Relaxed structures from a DFT study of N on O's site in amorphous InGaZnO4 of low density (5.53 g/cm³)

They can include metastable forms and reference structures, such as a clean host or a free molecule. Learned potentials proposed many of the starting structures, and made any amorphous part.

A periodic cell (24 Ga, 24 In, 1 N, 95 O and 24 Zn atoms, charge +1), relaxed in r2SCAN:
168
Lattice="13.19 0 0 0 13.19 0 0 0 13.19" pbc="T T T"
In 4.3 12.532 0.01
O 1.706 3.68 0.075
In 8.011 4.715 0.122
Zn 8.226 7.665 0.074
O 11.261 11.779 0.282
In 11.381 4.76 0.417
Ga 3.038 7.26 0.432
Zn 11.468 8.006 0.424
O 9.636 8.953 0.413
O 5.317 1.077 0.544
Ga 5.652 9.449 0.517
Zn 9.378 12.647 0.535
O 0.361 0.747 0.58
O 9.944 1.294 0.673
O 4.528 4.076 0.716
O 4.517 8.105 1.128
O 7.403 2.997 1.264
Zn 11.79 1.244 1.433
O 7.508 6.378 1.402
O 0.606 11.151 1.605
O 9.706 4.619 1.689
Zn 1.357 4.571 1.785
O 2.143 6.404 1.762
Ga 12.005 11.343 1.913
O 3.312 12.444 1.881
O 8.77 11.563 1.97
Zn 1.459 12.936 1.998
O 12.701 4.724 2.071
O 11.116 7.335 2.216
O 6.69 9.197 2.154
In 6.389 1.407 2.27
In 9.231 2.625 2.36
In 9.025 9.565 2.403
Ga 4.182 4.054 2.507
In 5.926 7.098 2.549
O 11.558 12.821 2.939
O 11.27 2.405 2.987
O 2.519 3.567 3.012
N 9.89 7.737 3.108
O 11.172 10.16 3.06
O 4.429 5.778 3.213
O 6.102 12.713 3.153
O 8.172 1.185 3.366
In 9.171 5.798 3.376
Ga 4.331 12.336 3.383
O 5.485 3.045 3.465
Ga 2.771 6.619 3.491
O 0.921 0.749 3.581
Ga 11.997 4.012 3.584
Zn 11.653 8.433 3.78
Ga 6.144 9.895 3.831
In 8.138 12.385 3.77
Zn 12.279 1.044 4.092
O 8.55 3.844 4.171
O 7.021 6.041 4.206
O 4.549 10.71 4.185
O 2.56 8.272 4.25
O 3.757 0.604 4.36
Ga 6.755 4.175 4.423
O 7.827 10.33 4.387
O 10.946 5.172 4.516
O 5.543 8.278 4.534
Zn 11.132 11.575 4.503
O 1.629 5.796 4.691
Zn 1.75 3.921 4.761
Ga 2.037 0.837 4.961
O 13.077 3.324 4.977
O 12.592 7.95 5.319
Zn 3.77 9.274 5.304
In 4.755 2.059 5.442
O 9.454 12.072 5.436
Zn 1.338 7.533 5.54
Zn 12.107 6.075 5.722
Ga 6.564 7.221 5.677
O 11.725 1.08 5.914
O 2.566 2.484 5.939
O 12.183 10.921 5.923
O 6.018 3.571 5.979
Zn 9.205 3.738 6.128
O 8.03 8.166 6.306
O 1.744 12.823 6.306
Ga 12.303 2.725 6.572
In 8.395 10.363 6.582
O 8.202 5.335 6.749
In 10.031 0.314 6.899
O 8.759 1.975 6.924
O 4.907 0.761 7.039
O 5.494 6.528 6.962
In 11.947 9.063 6.976
O 10.893 3.706 7.221
O 10.81 6.769 7.175
O 3.472 9.638 7.175
O 6.567 11.125 7.189
Ga 8.952 6.914 7.348
In 0.023 12.066 7.298
Zn 6.396 4.861 7.417
O 13.119 5.339 7.365
O 1.306 7.654 7.438
Ga 2.041 2.873 7.74
O 10.05 9.557 7.673
In 3.198 12.967 7.809
O 0.311 2.295 7.94
Ga 11.433 5.236 8.105
O 0.263 10.063 8.148
Zn 6.89 12.723 8.132
O 2.45 4.538 8.247
Ga 2.014 9.177 8.175
Zn 5.143 10.275 8.241
O 8.877 12.366 8.255
Ga 1.375 6.053 8.395
O 11.66 13.081 8.378
Zn 5.168 1.999 8.562
Zn 4.924 7.34 8.627
O 3.12 1.774 8.835
In 8.264 2.291 8.907
O 5.481 3.878 8.871
O 1.339 12.663 9.01
O 8.87 7.34 9.137
O 4.042 11.644 9.112
O 6.653 1.036 9.233
O 5.827 8.876 9.3
O 3.162 6.769 9.352
Ga 9.93 8.936 9.441
O 8.221 4.272 9.455
In 13.083 0.935 9.588
Zn 3.881 4.895 9.579
O 11.658 8.184 9.818
O 11.236 5.266 9.898
O 1.924 9.224 10.041
In 10.076 12.594 9.991
O 5.863 6.232 10.084
O 9.515 1.422 10.234
O 0.749 6.466 10.189
O 11.036 10.726 10.2
Ga 6.591 4.593 10.267
In 12.954 9.831 10.306
In 7.209 7.84 10.493
Zn 9.43 5.306 10.625
In 2.623 11.614 10.627
Ga 2.925 1.845 10.713
Ga 12.18 6.628 10.723
O 8.754 9.425 10.781
Ga 2.255 7.424 10.879
O 1.09 1.988 10.984
O 3.713 3.478 11.059
O 11.75 0.526 11.172
O 3.407 0.284 11.475
O 0.639 11.41 11.454
O 8.291 6.364 11.809
In 10.389 2.106 11.941
O 6.707 3.832 11.882
O 8.949 11.939 11.915
Zn 7.452 10.692 11.96
O 3.225 6.15 12.132
O 9.78 4.081 12.22
In 10.37 10.279 12.161
O 6.803 8.789 12.433
Zn 12.718 12.647 12.447
O 11.818 6.448 12.506
O 12.383 9.331 12.494
O 3.134 10.886 12.536
Ga 3.267 4.377 12.596
O 1.905 8.248 12.573
Ga 0.622 2.32 12.74
Zn 5.748 2.714 12.976
O 12.097 2.878 12.986
In 1.24 10.134 13.111
O 5.909 11.169 13.133

A periodic cell (24 Ga, 24 In, 1 N, 95 O and 24 Zn atoms, charge +1), relaxed in HSE06:
168
Lattice="13.19 0 0 0 13.19 0 0 0 13.19" pbc="T T T"
In 4.317 12.535 0.008
O 1.695 3.683 0.077
In 8.004 4.718 0.122
Zn 8.237 7.663 0.056
O 11.274 11.758 0.284
In 11.376 4.753 0.423
Ga 3.045 7.267 0.432
Zn 11.473 7.998 0.405
O 9.649 8.957 0.4
O 5.385 1.046 0.527
Ga 5.674 9.436 0.505
Zn 9.393 12.623 0.543
O 0.356 0.751 0.577
O 9.95 1.281 0.68
O 4.508 4.041 0.717
O 4.538 8.099 1.11
O 7.418 3.005 1.267
Zn 11.786 1.225 1.447
O 7.498 6.376 1.382
O 0.618 11.143 1.59
O 9.708 4.622 1.699
Zn 1.356 4.6 1.778
O 2.145 6.431 1.767
Ga 12.023 11.336 1.914
O 3.334 12.479 1.875
O 8.78 11.547 1.995
Zn 1.467 12.936 1.996
O 12.695 4.72 2.065
O 6.707 9.186 2.141
O 11.112 7.362 2.216
In 6.41 1.414 2.263
In 9.239 2.632 2.359
In 9.048 9.557 2.388
Ga 4.181 4.055 2.506
In 5.934 7.09 2.531
O 11.585 12.82 2.932
O 11.272 2.414 2.983
O 2.517 3.586 3.005
N 9.898 7.728 3.069
O 11.187 10.168 3.07
O 4.431 5.787 3.183
O 6.108 12.751 3.184
O 8.195 1.17 3.331
In 9.175 5.798 3.376
Ga 4.343 12.347 3.378
O 5.488 3.041 3.45
Ga 2.781 6.633 3.492
O 0.93 0.731 3.599
Ga 11.992 4.023 3.581
Zn 11.661 8.432 3.771
Ga 6.145 9.876 3.807
In 8.131 12.383 3.773
Zn 12.287 1.061 4.09
O 8.55 3.843 4.177
O 7.022 6.03 4.19
O 4.56 10.709 4.152
O 2.545 8.277 4.258
O 3.757 0.593 4.375
Ga 6.757 4.167 4.413
O 7.808 10.333 4.389
O 10.951 5.198 4.491
O 5.542 8.265 4.501
Zn 11.12 11.598 4.494
O 1.651 5.799 4.685
Zn 1.736 3.923 4.75
Ga 2.042 0.826 4.975
O 13.063 3.33 4.976
Zn 3.749 9.305 5.287
In 4.738 2.058 5.436
O 12.562 7.978 5.351
O 9.436 12.064 5.442
Zn 1.316 7.515 5.539
Ga 6.544 7.209 5.655
Zn 12.043 6.105 5.754
O 11.701 1.093 5.904
O 2.557 2.484 5.935
O 12.191 10.994 5.93
O 5.989 3.567 5.952
Zn 9.172 3.719 6.161
O 8.015 8.141 6.285
O 1.753 12.832 6.333
In 8.373 10.315 6.546
Ga 12.291 2.724 6.567
O 8.152 5.311 6.758
In 10.038 0.302 6.901
O 5.471 6.543 6.946
In 11.942 9.161 6.945
O 4.875 0.784 7.037
O 8.768 1.956 6.965
O 10.89 3.705 7.215
O 10.754 6.721 7.188
O 3.465 9.658 7.169
O 6.607 11.106 7.24
Ga 8.913 6.883 7.342
In 0.044 12.088 7.324
Zn 6.331 4.859 7.397
O 13.094 5.368 7.381
O 1.352 7.643 7.435
Ga 2.035 2.871 7.734
O 10.044 9.558 7.653
In 3.202 12.981 7.827
O 0.305 2.303 7.934
Ga 11.415 5.223 8.119
O 0.266 10.07 8.136
O 2.426 4.536 8.242
Ga 2.018 9.175 8.17
Zn 6.952 12.699 8.183
Zn 5.134 10.274 8.258
O 8.922 12.409 8.298
Ga 1.362 6.055 8.399
O 11.684 13.105 8.375
Zn 5.176 1.994 8.563
Zn 4.926 7.331 8.642
O 3.111 1.783 8.841
In 8.279 2.252 8.941
O 5.47 3.877 8.879
O 1.341 12.69 9.024
O 8.838 7.357 9.11
O 4.015 11.646 9.118
O 6.653 1.03 9.242
O 5.815 8.875 9.321
O 3.167 6.749 9.376
Ga 9.926 8.908 9.418
O 8.225 4.225 9.478
In 13.088 0.957 9.589
Zn 3.854 4.871 9.578
O 11.646 8.185 9.837
O 11.229 5.264 9.908
O 1.899 9.204 10.029
In 10.117 12.604 10.009
O 5.905 6.233 10.061
O 0.741 6.468 10.191
O 11.066 10.746 10.206
O 9.508 1.405 10.288
Ga 6.596 4.588 10.261
In 12.958 9.822 10.302
In 7.218 7.842 10.484
Zn 9.43 5.255 10.649
In 2.619 11.649 10.64
Ga 2.916 1.85 10.715
Ga 12.174 6.624 10.726
O 8.782 9.417 10.769
Ga 2.248 7.42 10.88
O 1.089 1.988 10.993
O 3.697 3.476 11.068
O 11.768 0.54 11.168
O 0.645 11.4 11.445
O 3.42 0.3 11.48
O 8.304 6.357 11.804
O 6.688 3.862 11.893
Zn 7.459 10.693 11.949
O 8.968 11.918 11.923
In 10.391 2.097 11.968
O 3.21 6.144 12.149
In 10.385 10.269 12.142
O 9.771 4.061 12.251
O 6.821 8.791 12.416
Zn 12.721 12.641 12.44
O 11.814 6.429 12.507
O 12.398 9.327 12.483
O 3.121 10.922 12.533
Ga 3.256 4.374 12.601
O 1.934 8.266 12.568
Ga 0.612 2.325 12.745
Zn 5.754 2.712 12.98
O 12.093 2.89 12.972
In 1.247 10.137 13.095
O 5.9 11.153 13.119

A periodic cell (24 Ga, 24 In, 96 O and 24 Zn atoms), relaxed in r2SCAN:
168
Lattice="13.19 0 0 0 13.19 0 0 0 13.19" pbc="T T T"
In 4.298 12.526 0.013
O 1.74 3.642 0.096
In 8.003 4.737 0.119
Zn 8.363 7.666 0.087
In 11.379 4.755 0.316
Ga 3.051 7.24 0.385
Zn 11.886 8.044 0.416
O 11.271 11.584 0.38
O 5.392 1.052 0.51
O 9.805 8.849 0.537
Ga 5.674 9.428 0.522
O 0.305 0.829 0.579
Zn 9.467 12.564 0.588
O 10.028 1.246 0.681
O 4.542 4.063 0.726
O 4.542 8.067 1.087
O 7.452 3.018 1.252
O 0.621 11.343 1.424
O 7.581 6.393 1.464
Zn 11.773 0.955 1.554
O 9.755 4.668 1.668
O 2.168 6.377 1.716
Zn 1.346 4.562 1.777
O 12.591 8.948 1.884
O 8.592 11.536 1.916
O 3.312 12.553 1.876
O 12.676 4.745 2.007
Ga 12.079 10.884 1.969
Zn 1.434 13.017 1.995
In 6.428 1.441 2.25
O 6.678 9.173 2.18
In 9.286 2.653 2.331
Ga 4.174 4.068 2.513
In 5.927 7.093 2.549
In 8.988 9.553 2.453
O 11.721 12.681 2.916
O 11.297 2.373 2.98
O 2.514 3.584 3.027
O 4.415 5.796 3.212
O 6.077 12.827 3.245
O 8.236 1.184 3.297
In 9.14 5.856 3.33
O 9.727 7.794 3.325
O 10.844 10.241 3.285
Ga 4.314 12.391 3.38
O 5.501 3.067 3.453
Ga 11.996 4.009 3.54
Ga 2.75 6.65 3.453
Zn 11.621 8.397 3.484
O 0.921 0.849 3.577
Ga 6.1 9.899 3.834
In 8.111 12.394 3.75
Zn 12.269 0.986 4.114
O 4.506 10.732 4.123
O 8.561 3.875 4.162
O 7 6.06 4.215
O 2.531 8.303 4.206
O 3.734 0.639 4.379
Ga 6.765 4.191 4.42
O 10.966 5.262 4.377
O 7.76 10.365 4.406
O 5.488 8.291 4.536
Zn 11.042 11.693 4.519
O 1.574 5.834 4.622
Zn 1.726 3.968 4.769
Ga 2.021 0.908 4.965
O 13.051 3.374 4.979
O 12.483 8.014 5.209
Zn 3.723 9.3 5.276
In 4.76 2.073 5.436
Zn 1.216 7.586 5.43
O 9.361 12.147 5.474
Zn 12.026 6.146 5.678
Ga 6.509 7.239 5.679
O 11.684 1.114 5.918
O 2.556 2.536 5.947
O 12.145 11.064 5.918
O 6.016 3.586 5.972
Zn 9.156 3.753 6.152
O 7.94 8.198 6.339
O 1.747 12.875 6.294
Ga 12.28 2.757 6.568
In 8.341 10.384 6.557
O 8.151 5.352 6.755
In 11.884 9.176 6.838
In 10.011 0.338 6.944
O 4.918 0.788 7.043
O 8.734 2.001 6.96
O 5.44 6.544 6.966
O 10.736 6.772 7.118
O 3.468 9.742 7.129
O 10.87 3.756 7.191
O 6.545 11.164 7.215
O 13.075 5.411 7.33
Ga 8.898 6.944 7.337
O 1.405 7.653 7.338
In 0.031 12.129 7.292
Zn 6.351 4.883 7.413
O 10.008 9.598 7.619
Ga 2.003 2.873 7.751
In 3.208 12.973 7.796
O 0.276 2.291 7.943
O 0.266 10.07 8.044
Ga 11.397 5.292 8.085
Ga 2.016 9.2 8.097
Zn 6.874 12.752 8.172
O 2.391 4.545 8.257
Ga 1.349 6.089 8.341
Zn 5.135 10.288 8.253
O 8.854 12.422 8.315
O 11.656 13.101 8.4
Zn 5.157 2.033 8.563
Zn 4.945 7.357 8.658
O 3.116 1.785 8.824
O 5.444 3.92 8.877
In 8.262 2.288 8.952
O 1.344 12.667 8.987
O 8.854 7.388 9.117
O 4.066 11.684 9.12
O 6.624 1.071 9.277
O 3.179 6.768 9.342
O 5.823 8.909 9.338
Ga 9.953 8.974 9.402
O 8.203 4.276 9.467
In 13.072 0.898 9.644
Zn 3.818 4.887 9.586
O 11.674 8.199 9.67
O 11.219 5.323 9.885
O 1.949 9.253 9.963
In 10.08 12.579 10.036
O 5.907 6.283 10.093
O 0.738 6.515 10.142
O 11.01 10.704 10.145
O 9.564 1.431 10.233
In 12.971 9.894 10.194
Ga 6.572 4.624 10.263
In 7.244 7.875 10.516
Zn 9.43 5.284 10.636
In 2.641 11.604 10.628
Ga 2.94 1.826 10.706
Ga 12.166 6.713 10.68
Ga 2.251 7.453 10.827
O 8.823 9.382 10.826
O 1.116 1.96 10.97
O 3.72 3.461 11.06
O 11.755 0.429 11.241
O 0.665 11.451 11.418
O 3.442 0.277 11.47
O 8.315 6.369 11.829
O 6.656 3.891 11.894
O 9.007 11.905 11.942
In 10.434 2.072 11.954
O 3.229 6.12 12.097
Zn 7.497 10.722 12.056
O 9.723 4.041 12.218
O 12.465 9.308 12.2
In 10.421 10.176 12.167
O 11.803 6.505 12.483
O 1.938 8.243 12.522
O 6.899 8.802 12.491
O 3.149 10.868 12.534
O 12.152 3.058 12.637
Ga 3.278 4.362 12.602
Zn 12.72 12.55 12.577
Ga 0.606 2.338 12.712
Zn 5.745 2.7 12.944
In 1.228 10.108 13.089
O 5.903 11.155 13.158

A periodic cell (24 Ga, 24 In, 1 N, 95 O and 24 Zn atoms, net moment 1 μB), relaxed in r2SCAN:
168
Lattice="13.19 0 0 0 13.19 0 0 0 13.19" pbc="T T T"
O 1.615 3.726 0.008
O 5.964 11.101 0.032
In 8.037 4.709 0.083
Zn 8.401 7.643 0.179
O 5.652 0.882 0.321
O 11.354 11.69 0.32
In 11.395 4.713 0.352
Zn 12.736 7.733 0.446
Ga 3.143 7.181 0.47
O 0.363 0.746 0.562
O 4.424 3.725 0.633
O 9.935 1.239 0.692
O 9.808 8.83 0.685
Ga 5.768 9.398 0.656
Zn 9.473 12.55 0.665
O 7.422 2.98 1.214
O 4.58 8.053 1.173
Zn 11.78 1.303 1.439
O 7.564 6.363 1.496
O 9.712 4.645 1.605
O 0.722 11.193 1.664
Zn 1.369 4.496 1.789
O 3.36 12.63 1.794
O 2.483 6.199 1.852
O 12.702 4.819 2.044
Ga 12.111 11.389 1.961
Zn 1.501 13.044 1.972
In 6.462 1.272 2.172
O 0.167 7.928 2.192
O 8.944 11.447 2.157
O 6.675 9.148 2.314
In 9.188 2.662 2.395
Ga 4.179 3.777 2.435
In 5.882 7.075 2.649
In 9.325 9.493 2.616
O 11.571 12.878 2.926
O 11.245 2.52 2.968
O 2.489 3.46 2.989
O 5.113 5.195 3.121
O 6.072 12.628 3.146
In 8.923 5.828 3.208
Ga 1.562 7.132 3.158
O 11.472 10.143 3.174
O 8.238 1.064 3.271
Ga 4.278 12.328 3.344
O 5.372 2.626 3.383
O 0.881 0.788 3.563
Ga 11.958 4.167 3.597
N 9.585 7.788 3.781
Zn 13.083 9.139 3.753
In 8.07 12.309 3.846
Ga 5.991 9.873 3.918
Zn 12.244 1.16 4.073
O 8.259 3.901 4.051
O 4.339 10.657 4.056
Ga 6.436 4.37 4.209
O 1.849 8.664 4.166
O 10.708 5.226 4.372
O 1.245 5.835 4.431
O 7.049 6.279 4.356
O 3.676 0.454 4.462
Zn 11.119 11.662 4.496
O 5.251 8.286 4.609
O 7.595 10.389 4.615
Zn 1.71 3.99 4.666
O 13.029 3.359 4.929
Ga 1.975 0.879 4.957
Zn 10.857 7.029 5.057
Zn 3.363 9.288 5.174
In 4.752 2 5.347
O 12.455 8.09 5.348
O 9.457 12.039 5.479
O 5.784 3.71 5.801
Ga 6.399 7.359 5.757
O 11.674 1.114 5.902
O 2.51 2.533 5.876
Zn 0.603 6.761 5.947
O 12.243 11.019 5.888
Zn 9.087 3.796 6.025
O 1.696 12.898 6.335
Ga 12.248 2.774 6.527
O 7.84 8.242 6.531
In 8.305 10.396 6.701
O 8.125 5.302 6.846
In 10.017 0.308 6.926
O 8.769 2.002 6.908
O 4.924 0.793 7.011
O 5.395 6.568 7.038
O 10.625 6.875 7.033
In 11.853 9.226 6.952
O 10.863 3.83 7.068
O 3.383 9.805 7.091
Zn 6.267 4.854 7.287
O 6.504 11.161 7.344
In 0.048 12.082 7.335
O 0.026 5.482 7.42
Ga 8.782 6.905 7.439
O 1.594 7.548 7.411
Ga 2.011 2.86 7.686
In 3.23 12.935 7.744
O 10.012 9.647 7.778
O 0.259 2.332 7.91
Ga 11.447 5.394 7.851
Ga 2.01 9.161 8.115
O 0.259 10.029 8.141
O 2.483 4.498 8.235
Zn 5.073 10.224 8.271
O 8.86 12.375 8.312
Zn 6.854 12.736 8.269
O 11.64 13.05 8.39
Zn 5.152 2.026 8.516
Ga 1.494 6.05 8.508
Zn 4.973 7.337 8.743
O 3.098 1.747 8.778
O 5.509 3.893 8.844
In 8.299 2.274 8.902
O 1.332 12.671 9.02
O 4.059 11.684 9.121
O 8.885 7.332 9.219
O 6.628 1.102 9.271
O 5.806 8.91 9.435
O 8.282 4.225 9.504
O 3.238 6.691 9.469
Ga 9.98 8.915 9.513
In 13.05 0.953 9.562
Zn 3.899 4.821 9.571
O 11.236 5.339 9.697
O 11.711 8.165 9.802
O 1.959 9.175 10.021
O 5.976 6.254 10.117
In 10.081 12.502 10.068
Ga 6.64 4.59 10.222
O 9.459 1.324 10.272
O 0.813 6.446 10.255
In 13.018 9.808 10.324
O 11.084 10.673 10.329
Zn 9.485 5.337 10.572
Ga 12.209 6.574 10.647
In 7.252 7.852 10.608
In 2.63 11.639 10.609
Ga 2.902 1.809 10.651
O 1.072 1.985 10.947
Ga 2.304 7.414 10.938
O 8.872 9.329 10.935
O 3.678 3.437 11.004
O 11.75 0.509 11.172
O 3.389 0.288 11.484
O 0.696 11.414 11.479
O 6.655 3.914 11.883
O 8.406 6.366 11.882
In 10.339 2.04 11.961
O 9.053 11.827 12.049
O 9.828 4.055 12.142
Zn 7.548 10.65 12.12
O 3.291 6.097 12.173
In 10.498 10.069 12.332
Zn 12.723 12.628 12.435
O 12.028 6.372 12.477
O 12.576 9.274 12.455
O 3.212 10.853 12.49
Ga 3.245 4.301 12.56
O 6.925 8.741 12.574
Ga 0.605 2.298 12.705
O 1.924 8.181 12.68
Zn 5.837 2.622 12.901
O 12.073 2.81 13.008
In 4.381 12.494 13.145
In 1.351 10.174 13.155

A periodic cell (24 Ga, 24 In, 1 N, 95 O and 24 Zn atoms, net moment 1 μB), relaxed in HSE06:
168
Lattice="13.19 0 0 0 13.19 0 0 0 13.19" pbc="T T T"
O 1.62 3.704 0.01
O 5.922 11.055 0.006
In 8.039 4.702 0.096
Zn 8.513 7.627 0.173
O 5.712 0.843 0.301
O 11.37 11.678 0.321
In 11.392 4.702 0.356
O 0.36 0.749 0.548
Ga 3.153 7.174 0.459
O 4.408 3.657 0.629
Zn 12.297 7.859 0.561
O 9.944 1.224 0.689
O 10.064 8.713 0.669
Ga 5.804 9.36 0.658
Zn 9.5 12.534 0.679
O 4.643 7.982 1.123
O 7.429 2.975 1.224
Zn 11.783 1.315 1.435
O 7.623 6.373 1.498
O 9.717 4.627 1.614
O 0.751 11.199 1.621
Zn 1.377 4.516 1.767
O 2.422 6.253 1.839
O 3.39 12.677 1.793
O 12.7 4.792 2.033
Ga 12.162 11.425 1.951
Zn 1.523 13.056 1.95
O 8.956 11.366 2.144
In 6.468 1.255 2.163
O 0.005 7.918 2.227
O 6.649 9.131 2.329
In 9.183 2.649 2.4
Ga 4.197 3.749 2.428
In 5.917 7.059 2.628
In 9.504 9.461 2.567
O 11.602 12.9 2.912
O 11.236 2.525 2.962
O 2.504 3.506 2.99
O 5.163 5.168 3.058
Ga 1.45 7.136 3.126
O 6.074 12.623 3.137
O 8.262 1 3.203
In 8.932 5.809 3.214
O 11.506 10.197 3.178
Ga 4.284 12.324 3.343
O 5.371 2.59 3.376
O 0.904 0.783 3.565
Ga 11.95 4.173 3.586
N 9.605 7.776 3.754
Zn 13.069 9.15 3.79
In 8.061 12.258 3.814
Ga 5.961 9.85 3.915
O 4.315 10.643 4.026
Zn 12.274 1.199 4.066
O 8.258 3.885 4.053
O 1.812 8.658 4.134
Ga 6.444 4.368 4.199
O 10.711 5.238 4.354
O 1.172 5.85 4.422
O 7.047 6.269 4.35
O 3.688 0.438 4.478
Zn 11.125 11.725 4.491
O 5.233 8.264 4.6
Zn 1.689 4.01 4.651
O 7.511 10.424 4.668
O 13.012 3.351 4.92
Ga 1.991 0.874 4.96
Zn 10.852 7.021 5.09
Zn 3.34 9.269 5.153
In 4.743 2.002 5.337
O 12.422 8.125 5.398
O 9.442 12.036 5.46
Ga 6.378 7.348 5.747
O 5.745 3.722 5.771
O 11.646 1.132 5.88
O 2.503 2.54 5.865
O 12.244 11.092 5.896
Zn 0.582 6.776 5.963
Zn 9.07 3.782 6.068
O 1.71 12.913 6.349
Ga 12.234 2.776 6.522
O 7.831 8.219 6.507
In 8.273 10.357 6.685
In 10.013 0.304 6.901
O 8.774 1.993 6.945
O 8.084 5.277 6.858
In 11.846 9.32 6.942
O 4.906 0.825 7.007
O 10.576 6.831 7.043
O 10.864 3.83 7.083
O 5.394 6.587 7.056
O 3.389 9.764 7.083
Zn 6.215 4.851 7.276
In 0.068 12.115 7.35
O 0.005 5.499 7.438
Ga 8.746 6.877 7.434
O 1.587 7.541 7.421
O 6.542 11.134 7.441
Ga 2.008 2.869 7.672
O 9.998 9.642 7.764
In 3.236 12.968 7.751
O 0.257 2.344 7.894
Ga 11.435 5.394 7.876
Ga 2.007 9.157 8.106
O 0.263 10.058 8.12
O 2.455 4.504 8.238
Zn 5.064 10.215 8.311
O 8.903 12.416 8.327
Zn 6.912 12.719 8.331
O 11.658 13.093 8.37
Zn 5.164 2.032 8.52
Ga 1.471 6.056 8.525
O 3.094 1.767 8.772
Zn 4.989 7.331 8.786
In 8.313 2.249 8.933
O 5.501 3.905 8.858
O 1.329 12.717 9.024
O 4.008 11.677 9.105
O 8.844 7.346 9.198
O 6.632 1.107 9.282
O 8.278 4.191 9.528
O 3.234 6.686 9.485
O 5.807 8.91 9.496
Ga 9.976 8.867 9.483
In 13.055 0.987 9.551
Zn 3.87 4.811 9.574
O 11.234 5.362 9.721
O 11.709 8.177 9.812
O 1.927 9.165 9.996
In 10.134 12.527 10.044
O 6.01 6.261 10.143
Ga 6.64 4.588 10.235
O 9.447 1.306 10.315
O 0.8 6.452 10.277
In 13.024 9.81 10.301
O 11.122 10.719 10.31
Ga 2.897 1.82 10.642
Zn 9.494 5.281 10.601
In 7.274 7.853 10.638
In 2.619 11.689 10.616
Ga 12.201 6.595 10.686
O 1.072 1.993 10.943
Ga 2.301 7.422 10.937
O 8.946 9.296 10.946
O 3.675 3.434 11.004
O 11.769 0.533 11.157
O 3.414 0.314 11.471
O 0.692 11.409 11.452
O 6.653 3.928 11.902
O 8.428 6.35 11.891
In 10.34 2.027 11.979
Zn 7.539 10.685 12.147
O 9.072 11.797 12.066
O 9.818 4.023 12.17
O 3.271 6.063 12.188
In 10.52 10.094 12.277
O 12.59 9.281 12.435
Zn 12.729 12.626 12.415
O 11.927 6.396 12.502
O 3.177 10.922 12.483
Ga 3.247 4.28 12.565
O 2.055 8.243 12.634
O 7.043 8.759 12.621
Ga 0.599 2.299 12.696
Zn 5.854 2.603 12.901
O 12.072 2.816 12.996
In 1.344 10.153 13.114
In 4.388 12.5 13.144
